Relaxed structures: amorphous SiO2/HfO2 with an oxide layer of 75% Ge and 25% Eu

Each slab has the added oxide between SiO2 below and HfO2 above. Learned potentials melted, quenched and relaxed it. DFT then relaxed only its middle, for up to 12 steps.

A slab (Eu2Ge6Hf24O111Si24), relaxed in r2SCAN:
167
Lattice="10.5 0 0 0 10.5 0 0 0 30" pbc="T T F"
O 2.996 5.014 5.458
O 5.246 6.572 5.799
O 5.366 3.873 5.859
Si 4.455 5.193 6.161
O 0.257 4.085 6.422
O 7.318 8.254 6.393
Si 1.819 4.564 6.526
O 7.016 1.911 6.598
O 10.146 8.079 6.747
Si 5.887 7.631 6.883
O 3.101 0.407 6.979
O 2.465 3.141 7.047
Si 5.922 2.995 7.119
O 4.772 8.794 7.136
O 1.563 6.036 7.189
Si 8.675 8.676 7.231
O 8.685 10.321 7.28
Si 8.118 1.306 7.632
Si 0.922 7.451 7.628
O 2.119 8.527 7.565
Si 3.167 1.871 7.727
O 9.255 2.443 7.743
Si 3.418 9.474 7.712
O 4.248 5.209 7.819
O 4.739 2.2 7.875
Si 10.026 3.853 7.876
O 6.521 4.073 8.21
O 9.201 5.213 8.276
O 6.17 6.789 8.257
Si 5.619 5.339 8.729
O 8.483 7.932 8.657
O 7.323 1.287 9.046
O 0.644 3.569 9.03
O 0.328 7.123 9.121
O 2.486 1.594 9.182
Si 9.276 6.598 9.175
O 3.622 9.763 9.315
O 1.147 9.937 9.991
Si 2.569 0.233 10.057
O 5.361 5.239 10.315
O 9.161 0.131 10.384
Si 7.671 0.772 10.542
Si 1.121 3.816 10.514
O 8.618 6.407 10.659
O 2.527 4.532 10.996
Si 10.41 9.84 10.998
O 5.731 7.648 11.072
O 6.652 10.149 11.12
O 0.983 2.37 11.215
O 0.241 5.017 11.212
O 7.716 2.048 11.545
O 2.829 0.608 11.642
Si 5.502 6.144 11.65
O 9.982 8.513 11.765
Si 1.617 5.509 12.046
Si 6.218 8.877 12.032
Si 8.271 6.638 12.217
Si 1.526 1.352 12.322
O 1.994 7.011 12.29
O 0.422 0.145 12.405
O 6.917 5.722 12.469
O 7.684 8.189 12.64
O 4.487 6.087 12.892
Si 8.29 2.066 13.074
O 9.704 2.877 13.069
O 5.089 9.11 13.126
O 1.389 4.656 13.442
O 9.327 6.188 13.398
O 8.47 0.502 13.499
Hf 9.477 9.322 13.581
O 1.596 2.09 13.752
Eu 3.184 8.104 13.77
Si 0.53 3.354 13.902
O 7.27 2.777 14.122
O 0.761 8.622 14.554
Eu 5.696 5.543 14.795
Ge 9.478 5.424 15.011
O 8.722 8.408 15.16
O 10.33 3.895 15.272
O 4.098 7.039 15.491
O 0.217 0.625 15.698
O 7.9 5.229 15.695
O 4.644 3.988 15.776
O 2.987 10.211 15.822
Hf 6.9 2.041 15.946
O 5.265 1.065 16.009
Ge 10.266 8.149 15.957
O 10.482 6.393 16.146
O 2.364 2.531 16.331
O 8.245 0.821 16.527
Ge 1.802 0.909 16.464
Si 4.383 10.442 16.737
O 5.299 9.119 16.813
Ge 3.368 3.837 16.951
Ge 4.726 7.489 17.092
O 2.225 5.128 17.234
O 6.04 6.334 17.165
Ge 9.748 0.286 17.266
O 10.201 9.033 17.444
O 6.838 3.258 17.476
Hf 7.676 5.298 17.846
O 0.917 0.831 18.033
O 3.721 0.463 18.107
O 9.441 4.219 18.285
Hf 0.61 5.532 18.354
O 8.973 6.707 18.402
O 3.66 7.547 18.415
O 4.116 3.514 18.56
O 9.207 0.475 18.986
O 6.053 0.702 19.388
Hf 6.09 2.795 19.352
O 1.068 7.099 19.513
O 7.127 4.606 19.638
O 1.237 4.242 19.671
Hf 3.897 0.367 20.12
Hf 0.724 0.512 20.072
O 7.669 8.716 20.086
O 2.207 9.628 20.093
Hf 2.995 7.627 20.242
Hf 9.29 7.591 20.179
Hf 7.762 0.151 20.315
O 2.307 1.744 20.278
Hf 3.011 3.784 20.324
Hf 9.08 3.758 20.263
O 7.665 2.286 20.434
O 3.75 5.676 20.607
O 10.183 2.151 20.819
O 4.677 2.356 20.778
O 9.666 5.649 20.789
O 4.551 9.075 20.784
O 10.131 9.335 20.803
O 3.394 0.432 22.394
O 8.645 0.432 22.383
O 3.395 3.911 22.392
O 8.646 3.91 22.384
O 3.408 7.421 22.389
O 8.659 7.421 22.38
O 0.675 0.423 22.59
O 5.923 0.423 22.589
O 0.676 3.916 22.59
O 5.924 3.916 22.589
O 0.686 7.419 22.58
O 5.934 7.42 22.577
Hf 4.807 2.17 22.88
Hf 10.059 2.169 22.873
Hf 4.819 5.669 22.871
Hf 10.072 5.667 22.866
Hf 4.819 9.17 22.873
Hf 10.071 9.17 22.865
Hf 2.149 0.42 23.981
Hf 7.402 0.421 23.972
Hf 2.151 3.916 23.98
Hf 7.402 3.916 23.973
Hf 2.157 7.418 23.974
Hf 7.409 7.419 23.965
O 3.453 5.668 24.344
O 8.703 5.668 24.335
O 3.453 9.172 24.345
O 8.704 9.172 24.334
O 1.001 2.169 24.403
O 3.445 2.171 24.361
O 6.254 2.171 24.401
O 8.696 2.171 24.352
O 1.012 5.672 24.397
O 6.264 5.674 24.393
O 1.011 9.166 24.396
O 6.265 9.167 24.395

A slab (Eu2Ge6Hf24O111Si24), relaxed in r2SCAN:
167
Lattice="10.5 0 0 0 10.5 0 0 0 29" pbc="T T F"
O 10.183 8.895 5.024
O 0.717 1.18 5.247
O 9.416 6.224 5.295
O 10.373 3.712 5.373
O 7.665 4.291 5.645
O 4.187 0.811 5.742
Si 0.645 10.102 5.719
O 5.076 3.48 5.787
Si 9.2 7.764 5.79
O 7.568 8.087 5.844
O 2.51 2.918 5.924
Si 9.216 4.729 5.949
O 2.205 9.547 5.875
Si 0.905 2.618 6.05
O 4.89 8.663 6.197
Si 3.995 2.358 6.316
Si 6.223 4.49 6.393
O 5.842 6.102 6.355
Si 3.746 9.859 6.416
Si 6.169 7.696 6.653
O 10.27 10.38 7.053
O 9.73 7.758 7.325
O 9.373 4.705 7.579
O 0.59 2.769 7.67
O 4.166 2.169 7.936
O 6.368 3.982 7.921
O 3.679 10.112 8.036
Si 9.988 9.17 8.067
O 6.127 0.39 8.218
O 6.428 7.874 8.276
O 1.112 5.027 8.49
Si 10.389 3.931 8.592
Si 4.596 0.791 8.699
O 0.977 9.071 8.687
O 8.571 9.499 8.744
O 3.886 4.625 8.932
Si 7.508 0.177 9.158
Si 5.489 4.383 9.227
O 8.557 1.417 9.316
Si 2.441 5.31 9.312
O 2.705 6.909 9.338
O 6.043 5.774 9.843
Si 6.163 7.369 9.786
O 0.784 0.814 9.963
O 10.064 3.273 10.026
O 4.832 8.173 10.23
Si 1.154 9.705 10.183
O 4.296 1.192 10.274
Si 9.882 1.661 10.26
O 5.821 3.224 10.315
Si 3.352 7.688 10.604
O 6.924 10.368 10.645
O 1.935 4.801 10.763
O 2.506 9.074 10.834
O 7.236 7.82 10.932
O 10.486 9.265 11.24
Si 4.774 2.435 11.28
O 9.543 1.188 11.789
O 3.521 6.541 11.785
Si 7.043 9.213 11.774
O 3.881 3.683 11.878
Si 2.911 4.996 12.02
Si 9.793 10.187 12.394
O 5.32 1.724 12.631
O 8.372 9.455 12.695
O 5.763 9.17 12.768
O 2.103 5.057 13.377
O 0.239 10.239 13.7
Si 5.159 1.905 14.247
Ge 5.632 9.271 14.524
O 1.532 8.04 14.556
O 3.767 2.604 14.671
O 10.001 5.5 14.74
O 6.436 2.743 14.817
Hf 1.448 6.092 14.892
O 5.157 0.409 14.995
Si 0.696 9.36 14.995
O 4.419 8.101 15.115
Eu 8.217 6.91 15.173
O 7.081 8.734 15.22
O 6.173 5.712 15.545
O 9.81 8.661 15.565
O 3.314 5.576 15.725
O 1.166 3.848 15.898
Ge 4.715 6.611 15.989
O 8.975 2.991 16.134
O 1.238 10.311 16.19
Hf 3.098 3.485 16.308
Hf 6.741 3.848 16.405
Ge 10.081 4.486 16.351
O 8.472 0.289 16.572
O 8.414 5.243 16.741
O 0.706 6.176 16.874
O 4.98 3.273 17.01
Ge 9.041 9.227 17.072
Ge 8.771 1.774 17.403
O 2.764 1.864 17.429
O 8.326 7.68 17.361
O 4.652 6.816 17.721
O 7.213 2.413 18.002
Hf 1.473 0.52 18.052
Eu 4.971 1.044 18.051
O 10.294 9.501 18.321
O 6.507 9.982 18.344
O 10.216 1.739 18.386
O 10.147 4.421 18.418
O 2.8 4.539 18.37
O 3.177 10.027 18.431
O 6.563 4.871 18.516
Hf 8.443 5.998 18.65
Hf 1.291 5.922 18.748
Ge 5.434 6.299 19.215
O 10.014 6.91 19.404
O 7.009 7.164 19.447
O 1.882 7.635 19.562
O 4.934 2.564 19.773
O 1.619 2.267 19.874
Hf 6.828 3.415 20.048
Hf 3.148 3.527 20.043
Hf 6.544 9.086 20
Hf 10.29 3.143 20.071
O 4.795 7.797 20.059
Hf 3.224 9.016 20.111
Hf 10.324 8.703 20.183
O 8.464 2.394 20.261
O 8.345 4.92 20.431
O 4.841 5.093 20.417
O 1.364 10.06 20.433
O 1.358 4.784 20.492
O 8.502 9.511 20.482
O 4.904 10.29 20.488
O 3.175 1.493 22.06
O 6.674 1.49 22.06
O 10.18 1.495 22.061
O 3.173 6.742 22.058
O 6.678 6.739 22.056
O 10.185 6.744 22.059
O 3.171 4.215 22.256
O 6.673 4.212 22.253
O 10.175 4.215 22.253
O 3.176 9.465 22.259
O 6.675 9.463 22.253
O 10.177 9.465 22.258
Hf 1.426 0.08 22.546
Hf 4.924 0.079 22.545
Hf 8.424 0.077 22.545
Hf 1.424 5.332 22.542
Hf 4.922 5.327 22.538
Hf 8.423 5.327 22.541
Hf 3.171 2.742 23.645
Hf 6.671 2.741 23.645
Hf 10.174 2.744 23.645
Hf 3.175 7.991 23.645
Hf 6.675 7.989 23.643
Hf 10.178 7.993 23.647
O 4.923 1.446 24.018
O 8.42 1.446 24.016
O 1.424 1.45 24.018
O 1.424 6.699 24.019
O 4.926 6.694 24.012
O 8.425 6.696 24.012
O 1.42 3.893 24.072
O 4.923 3.887 24.066
O 8.423 3.888 24.067
O 1.427 9.141 24.075
O 4.926 9.136 24.07
O 8.423 9.137 24.071

A slab (Eu2Ge6Hf24O111Si24), relaxed in r2SCAN:
167
Lattice="10.5 0 0 0 10.5 0 0 0 29" pbc="T T F"
O 1.71 0.561 5.142
O 2.025 3.406 5.269
O 2.77 6.049 5.531
O 9.518 6.581 5.521
O 8.828 3.955 5.58
O 4.935 7.755 5.644
O 2.35 8.626 5.649
O 10.242 9.147 5.615
Si 1.447 2 5.862
O 10.325 1.927 5.985
Si 1.227 9.735 5.985
O 7.623 1.511 6.09
Si 3.375 7.465 6.1
Si 2.111 4.739 6.245
O 7.717 8.217 6.196
Si 9.323 7.994 6.304
Si 8.882 2.516 6.357
Si 9.522 5.212 6.364
Si 6.15 8.318 6.616
O 0.576 4.932 6.744
O 5.924 9.937 6.708
Si 6.875 0.625 7.256
O 2.175 1.933 7.32
O 3.033 4.495 7.541
O 1.116 10.161 7.574
O 8.635 5.38 7.732
O 3.365 7.484 7.725
O 9.944 7.774 7.81
O 8.842 2.826 7.955
O 5.944 7.46 7.996
O 8.086 10.448 8.101
O 5.98 1.523 8.248
Si 1.67 0.915 8.472
Si 8.258 4.146 8.707
Si 4.543 7.228 8.815
O 6.67 3.954 8.93
Si 3.29 4.59 9.087
O 0.394 1.389 9.292
Si 5.654 2.719 9.279
O 4.157 3.259 9.251
Si 10.16 7.933 9.419
O 2.945 0.798 9.54
O 4.319 5.801 9.488
Si 8.174 10.245 9.74
O 1.97 4.524 9.939
O 4.481 8.44 9.853
O 9.449 9.291 9.876
O 1.175 7.922 10.094
O 8.7 4.1 10.268
O 9.3 6.821 10.268
O 6.812 9.628 10.401
O 8.698 1.039 10.6
O 5.41 1.921 10.687
Si 10.341 1.179 10.79
Si 3.863 1.26 10.859
Si 5.357 9.179 10.975
O 0.102 2.696 11.444
O 4.41 10.364 11.529
Si 9.41 3.775 11.648
O 0.611 0.135 11.682
Si 1.59 7.689 11.693
Si 9.515 6.622 11.864
O 2.945 2.015 11.978
Eu 1.99 4.227 12.023
O 10.243 5.145 11.987
O 2.505 6.414 11.998
O 5.376 8.109 12.225
O 0.118 7.647 12.435
O 2.442 8.817 12.603
O 8.153 6.592 12.702
O 8.716 3.33 13.037
Ge 4.01 8.275 13.319
Eu 1.733 0.488 13.489
O 3.296 4.448 14.044
O 6.368 5.302 14.102
O 10.333 1.393 14.207
O 0.544 3.86 14.198
Si 7.561 6.462 14.223
Si 9.669 2.821 14.306
O 4.295 9.517 14.499
Ge 4.726 5.328 14.723
O 4.143 7.016 14.65
O 6.885 7.803 14.757
Ge 2.018 3.857 15.197
O 8.838 6.119 15.211
O 2.502 2.16 15.273
O 1.105 7.255 15.54
O 8.665 3.079 15.579
Hf 5.494 8.562 15.935
O 1.718 10.241 15.907
Ge 9.948 7.123 16.159
O 4.739 4.743 16.329
O 9.613 8.837 16.33
O 1.664 4.639 16.633
Ge 2.099 1.216 16.742
O 6.494 10.024 16.721
Hf 2.09 8.455 16.806
Ge 8.225 2.467 17.147
O 3.959 9.203 17.165
O 9.234 1.089 17.561
O 5.714 7.218 17.576
Hf 8.398 9.701 17.707
O 3.497 1.308 17.836
O 6.59 1.973 17.754
O 1.13 2.128 17.833
O 10.409 6.452 17.802
O 2.951 6.733 17.981
O 8.211 7.735 18.142
Hf 4.741 5.505 18.163
Hf 5.14 0.086 18.358
O 8.68 3.461 18.537
Hf 1.447 5.226 18.512
O 1.495 8.789 18.612
O 3.276 4.249 18.898
O 6.152 4.574 19.126
O 6.78 9.614 19.166
O 9.576 9.578 19.311
Hf 10.12 2.077 19.435
Hf 2.781 2.415 19.528
Hf 6.663 7.659 19.48
Hf 9.913 7.696 19.503
Hf 6.731 2.799 19.656
O 0.899 3.701 19.657
Hf 3.06 7.99 19.692
O 4.256 9.499 19.735
O 4.901 1.695 19.886
O 4.751 6.723 20.007
O 1.275 6.618 20.085
O 1.317 1.17 20.16
O 8.272 1.536 20.162
O 8.286 6.663 20.22
O 3.021 2.55 21.739
O 6.521 2.558 21.744
O 10.015 2.554 21.733
O 3.03 7.799 21.734
O 6.536 7.806 21.738
O 10.02 7.8 21.729
O 3.028 0.023 21.926
O 6.526 0.027 21.933
O 10.023 0.027 21.923
O 3.026 5.272 21.935
O 6.525 5.278 21.941
O 10.025 5.272 21.931
Hf 1.274 1.139 22.212
Hf 4.776 1.142 22.225
Hf 8.274 1.146 22.218
Hf 1.275 6.385 22.216
Hf 4.776 6.39 22.223
Hf 8.278 6.393 22.22
Hf 3.022 3.801 23.326
Hf 6.523 3.808 23.331
Hf 10.022 3.802 23.323
Hf 3.028 9.053 23.317
Hf 6.531 9.055 23.323
Hf 10.026 9.054 23.313
O 1.267 2.505 23.688
O 4.769 2.508 23.7
O 8.274 2.512 23.696
O 1.276 7.757 23.682
O 4.781 7.758 23.693
O 8.286 7.762 23.695
O 1.277 10.199 23.737
O 4.776 10.199 23.747
O 8.279 10.205 23.745
O 1.273 4.948 23.75
O 4.77 4.951 23.755
O 8.275 4.956 23.752

A slab (Eu2Ge6Hf24O111Si24), relaxed in r2SCAN:
167
Lattice="10.5 0 0 0 10.5 0 0 0 29" pbc="T T F"
O 8.546 9.016 5.041
O 9.991 1.163 5.238
O 8.214 6.169 5.271
O 1.482 3.083 5.667
O 9.409 3.753 5.684
Si 7.879 7.685 5.805
Si 9.007 10.452 5.793
O 6.736 4.058 5.867
O 7.59 0.715 6.01
Si 10.462 2.546 6.027
O 2.165 5.665 5.95
O 6.249 7.796 5.96
Si 8.198 4.75 6.114
O 4.088 3.887 6.287
O 3.49 7.952 6.254
Si 2.477 4.132 6.435
O 5.176 10.099 6.476
Si 4.969 8.501 6.698
Si 2.273 7.023 6.848
Si 5.566 3.624 6.915
O 0.841 7.789 6.897
Si 6.334 0.602 7.028
O 9.816 9.944 7.118
O 5.664 2.043 7.228
O 8.616 7.689 7.242
O 10.492 2.224 7.61
Si 10.016 8.405 7.619
O 8.33 4.993 7.731
O 2.137 4.033 8.02
O 5.89 4.426 8.314
O 4.992 8.235 8.287
O 6.987 0.029 8.393
O 2.608 6.528 8.373
Si 7.31 4.896 8.995
Si 0.004 1.673 9.129
O 10.481 8.262 9.127
Si 2.138 5.195 9.162
O 9.277 0.672 9.279
O 1.393 0.868 9.399
Si 4.435 8.78 9.736
Si 7.931 10.455 9.713
O 7.046 6.266 9.792
O 2.813 9.057 9.816
O 0.736 5.459 9.932
O 7.821 3.719 9.956
O 4.992 10.268 10.191
O 3.199 4.793 10.27
O 4.535 2.517 10.433
O 10.203 2.72 10.355
O 8.422 9.033 10.355
Si 1.924 10.273 10.486
Si 9.969 8.584 10.608
O 4.952 7.625 10.77
O 7.339 0.651 11.008
Si 4.489 1.027 11.131
Si 8.911 3.403 11.106
Si 6.063 6.472 11.076
Si 4.197 3.946 11.174
O 0.584 9.647 11.205
O 5.42 5.002 11.441
Si 0.19 5.776 11.442
O 2.945 0.578 11.497
O 10.012 7.262 11.505
O 9.466 4.754 11.782
O 8.095 2.626 12.285
O 7.032 6.921 12.308
O 5.449 1.272 12.435
Si 7.094 1.331 12.436
O 3.484 3.507 12.554
O 1.273 5.701 12.602
O 7.5 0.692 13.864
Ge 6.87 6.335 13.937
Ge 3.075 3.269 14.198
O 1.419 2.634 14.318
O 7.029 4.668 14.279
O 5.27 6.982 14.296
Eu 1.201 6.287 14.655
O 4.264 2.193 14.875
O 3.143 4.906 14.912
O 8.28 6.828 15.02
Si 0.554 1.928 15.536
O 9.431 2.247 15.502
Ge 4.193 6.296 15.493
O 0.288 8.229 15.542
O 0.592 0.332 15.703
O 2.861 7.396 15.694
Hf 7.793 0.864 15.775
O 3.263 10.157 15.807
Eu 8.422 4.299 15.885
Ge 4.298 0.995 16.14
Ge 9.118 8 16.071
O 8.254 9.476 16.235
O 0.003 5.355 16.273
O 5.84 0.108 16.415
O 6.912 2.559 16.466
Hf 1.683 9.449 16.643
O 5.275 5.803 16.744
O 1.22 2.682 16.815
O 4.185 1.863 17.668
O 9.356 7.275 17.657
O 2.45 4.986 17.907
O 1.858 0.493 18.133
O 7.686 0.721 18.088
O 7.684 4.495 18.075
Hf 0.656 5.931 18.105
O 1.66 7.839 18.105
O 6.853 7.775 18.301
Hf 6.178 9.685 18.315
Hf 6.248 2.425 18.369
Ge 1.053 2.332 18.505
Hf 6.101 5.868 18.516
O 4.224 9.245 18.636
O 0.114 4.001 18.789
O 5.207 4.002 19.056
O 5.452 0.819 19.423
O 10.237 1.705 19.433
Hf 3.415 0.6 19.462
Hf 3.334 4.595 19.544
O 4.456 6.405 19.496
O 9.761 9.35 19.507
Hf 2.992 7.843 19.607
Hf 8.617 7.758 19.562
Hf 8.838 4.343 19.738
O 9.849 6.133 19.749
Hf 8.787 0.506 19.753
O 2.39 2.581 19.774
O 7.561 2.597 20.062
O 7.268 9.485 20.137
O 7.376 5.954 20.181
O 2.007 6.08 20.178
O 2.297 9.591 20.268
O 3.321 0.785 21.781
O 8.574 0.787 21.79
O 3.32 4.289 21.783
O 8.57 4.29 21.79
O 3.322 7.788 21.781
O 8.573 7.786 21.788
O 0.794 0.792 21.98
O 6.046 0.794 21.98
O 0.792 4.292 21.978
O 6.045 4.293 21.981
O 0.795 7.791 21.98
O 6.046 7.793 21.982
Hf 1.908 2.543 22.265
Hf 7.16 2.543 22.272
Hf 1.909 6.042 22.266
Hf 7.161 6.043 22.274
Hf 1.91 9.542 22.266
Hf 7.161 9.543 22.273
Hf 4.573 0.791 23.366
Hf 9.826 0.791 23.373
Hf 4.573 4.292 23.367
Hf 9.826 4.291 23.372
Hf 4.573 7.792 23.367
Hf 9.825 7.791 23.372
O 3.278 2.54 23.736
O 8.53 2.543 23.745
O 3.28 6.043 23.737
O 8.531 6.043 23.748
O 3.28 9.54 23.739
O 8.532 9.539 23.747
O 0.471 2.543 23.794
O 5.719 2.542 23.794
O 0.473 6.041 23.792
O 5.72 6.041 23.795
O 0.472 9.543 23.793
O 5.72 9.544 23.794

A slab (Eu2Ge6Hf24O111Si24), relaxed in r2SCAN:
167
Lattice="10.5 0 0 0 10.5 0 0 0 29" pbc="T T F"
O 1.194 2.421 5.108
O 9.444 0.815 5.468
O 3.773 2.955 5.533
O 1.853 4.984 5.491
O 1.628 7.661 5.586
O 5.391 8.342 5.742
Si 2.246 3.444 5.826
O 3.962 6.274 5.812
O 7.312 9.922 5.767
O 5.031 0.62 5.882
Si 0.433 1.247 5.93
O 1.341 10.381 5.887
O 9.752 8.802 6.056
Si 2.404 6.354 6.181
O 6.418 5.698 6.313
Si 0.856 8.887 6.324
Si 8.786 10.09 6.319
Si 4.861 2.137 6.44
Si 5.823 9.786 6.356
O 6.269 3.005 6.452
Si 5.295 6.881 6.456
Si 6.443 4.4 7.305
O 0.125 1.775 7.433
O 2.088 3.343 7.425
O 2.34 6.485 7.81
O 1.108 8.76 7.922
O 8.699 10.322 7.935
O 4.353 1.982 7.992
O 5.719 9.681 7.984
O 5.27 7.155 8.057
O 5.158 4.375 8.301
O 7.704 4.504 8.336
Si 0.986 2.712 8.413
Si 1.553 7.498 8.823
Si 5.941 8.342 8.913
O 0.121 3.906 9.06
Si 4.524 3.123 9.159
O 7.492 8.476 9.319
O 0.361 6.598 9.441
Si 8.325 9.886 9.422
O 1.663 1.719 9.473
O 7.568 0.705 9.979
Si 7.773 4.778 10.018
O 2.473 7.927 10.049
O 3.477 3.93 10.129
Si 0.177 5.131 10.085
O 5.3 2.187 10.229
O 5 8.571 10.207
O 9.523 9.476 10.434
O 7.042 6.172 10.588
O 7.427 3.339 10.719
O 9.209 5.095 10.673
O 3.059 10.353 10.729
Si 6.761 1.852 10.793
Si 1.98 1.024 10.896
Si 3.549 8.806 10.876
O 1.282 4.713 11.168
Si 2.586 3.801 11.487
O 0.609 0.599 11.613
O 2.527 2.223 11.805
Si 10.156 9.846 11.888
Si 7.264 6.988 12.06
O 6.801 8.584 12.22
O 6.61 1.16 12.258
O 3.586 8.39 12.427
O 0.547 8.695 12.603
O 8.738 6.977 12.768
O 6.285 6.022 12.931
O 2.831 4.291 13.023
Ge 7.208 10.156 12.973
O 8.972 10.213 12.954
O 0.861 5.767 13.85
O 8.003 4.09 13.856
Hf 10.335 7.362 13.866
Si 1.594 4.367 14.103
Si 6.684 5.029 14.131
O 0.318 3.32 14.153
Hf 3.171 8.661 14.328
O 5.393 4.089 14.433
O 6.662 10.428 14.595
O 2.808 10.447 14.699
Ge 9.237 3.494 14.983
O 1.594 7.869 15.248
O 7.03 5.964 15.38
O 2.474 4.26 15.503
O 8.441 1.997 15.6
O 4.553 7.924 15.578
Ge 4.209 3.956 15.726
O 9.686 7.624 15.755
Hf 6.337 1.277 16.051
O 4.473 2.266 16.069
O 9.446 4.657 16.322
O 0.511 1.891 16.503
O 4.963 10.456 16.614
Eu 2.591 0.785 16.698
Hf 8.228 6.635 16.702
Ge 5.351 8.76 16.846
Hf 9.509 0.752 17.034
O 4.733 4.996 17.047
Hf 0.944 7.83 17.136
O 7.068 8.306 17.134
O 0.271 9.717 17.313
O 7.466 0.379 17.434
O 2.625 9.042 17.729
O 6.608 2.885 17.9
O 1.756 6.077 17.942
Eu 0.436 3.715 17.956
O 2.471 2.645 18.096
O 7.083 5.71 18.176
O 9.517 6.816 18.349
Ge 5.833 4.437 18.36
O 9.497 1.906 18.606
O 5.142 8.923 18.641
Hf 7.096 9.481 19.094
O 9.057 9.754 19.136
O 4.32 4.287 19.415
Hf 7.877 2.528 19.516
O 9.211 4.172 19.535
Hf 2.875 5.768 19.502
O 3.871 0.737 19.568
Hf 3.29 9.297 19.564
Hf 8.375 5.95 19.749
Hf 3.269 2.547 19.814
O 1.117 8.155 19.833
Ge 0.126 9.602 19.766
O 1.267 0.418 19.983
O 6.878 0.778 20.046
O 1.721 4.171 20.075
O 6.757 4.236 20.066
O 3.581 7.436 20.1
O 7.232 7.704 20.083
O 5.068 2.46 21.631
O 10.318 2.461 21.63
O 5.066 5.963 21.63
O 10.316 5.963 21.628
O 5.066 9.46 21.628
O 10.317 9.463 21.628
O 2.346 2.454 21.826
O 7.595 2.455 21.826
O 2.345 5.953 21.825
O 7.596 5.953 21.828
O 2.345 9.454 21.825
O 7.595 9.454 21.825
Hf 1.232 0.704 22.114
Hf 6.482 0.704 22.113
Hf 1.233 4.204 22.113
Hf 6.483 4.205 22.115
Hf 1.233 7.704 22.112
Hf 6.482 7.704 22.114
Hf 3.818 2.453 23.215
Hf 9.069 2.455 23.215
Hf 3.817 5.953 23.215
Hf 9.069 5.954 23.213
Hf 3.818 9.453 23.213
Hf 9.068 9.454 23.214
O 2.673 0.703 23.64
O 5.114 0.706 23.586
O 7.923 0.704 23.638
O 10.364 0.709 23.587
O 2.672 4.203 23.64
O 5.113 4.208 23.586
O 7.923 4.204 23.642
O 10.364 4.209 23.584
O 2.673 7.703 23.638
O 5.113 7.709 23.587
O 7.924 7.704 23.639
O 10.364 7.709 23.584
